Relaxed crystal structures

Sr2GdSbO6 (P21/c), relaxed in r2SCAN:
{"group": "P2_1/c", "cell": {"a": 5.841, "b": 5.915, "c": 10.124, "beta": 124.95}, "sites": [["Sr", "4e", 0.2594, 0.0367, 0.7504], ["Gd", "2a", 0, 0, 0], ["Sb", "2d", 0.5, 0, 0.5], ["O", "4e", 0.1864, 0.0241, 0.2674], ["O", "4e", 0.27, 0.6961, 0.0414], ["O", "4e", 0.3526, 0.2275, 0.0449]]}

SrLa2O4 (R-3m), relaxed in r2SCAN:
{"group": "R-3m", "cell": {"a": 3.868, "c": 27.323}, "sites": [["Sr", "3a", 0, 0, 0], ["La", "6c", 0, 0, 0.2248], ["O", "6c", 0, 0, 0.1338], ["O", "6c", 0, 0, 0.3847]]}

SrAc2O4 (R-3m), relaxed in r2SCAN:
{"group": "R-3m", "cell": {"a": 3.997, "c": 27.782}, "sites": [["Sr", "3a", 0, 0, 0], ["Ac", "6c", 0, 0, 0.226], ["O", "6c", 0, 0, 0.1339], ["O", "6c", 0, 0, 0.3828]]}

Sr2Ac6O11 (R-3m), relaxed in r2SCAN:
{"group": "R-3m", "cell": {"a": 4.025, "c": 74.478}, "sites": [["Sr", "6c", 0, 0, 0.6851], ["Ac", "6c", 0, 0, 0.0581], ["Ac", "6c", 0, 0, 0.7687], ["Ac", "6c", 0, 0, 0.1447], ["O", "3a", 0, 0, 0], ["O", "6c", 0, 0, 0.3701], ["O", "6c", 0, 0, 0.7345], ["O", "6c", 0, 0, 0.0923], ["O", "6c", 0, 0, 0.4567], ["O", "6c", 0, 0, 0.8211]]}

Sr2La2O5 (Cmcm), relaxed in r2SCAN:
{"group": "Cmcm", "cell": {"a": 3.504, "b": 12.014, "c": 14.75}, "sites": [["Sr", "8f", 0, 0.2619, 0.1146], ["La", "4a", 0, 0, 0], ["La", "4c", 0, 0.512, 0.25], ["O", "4c", 0, 0.1442, 0.25], ["O", "8f", 0, 0.0863, 0.6479], ["O", "8f", 0, 0.3668, 0.5437]]}

Sr7La2O10 (R-3m), relaxed in r2SCAN:
{"group": "R-3m", "cell": {"a": 3.741, "c": 80.982}, "sites": [["Sr", "3a", 0, 0, 0], ["Sr", "6c", 0, 0, 0.7028], ["Sr", "6c", 0, 0, 0.4056], ["Sr", "6c", 0, 0, 0.1084], ["La", "6c", 0, 0, 0.8129], ["O", "6c", 0, 0, 0.3514], ["O", "6c", 0, 0, 0.0542], ["O", "6c", 0, 0, 0.757], ["O", "6c", 0, 0, 0.4596], ["O", "6c", 0, 0, 0.1555]]}
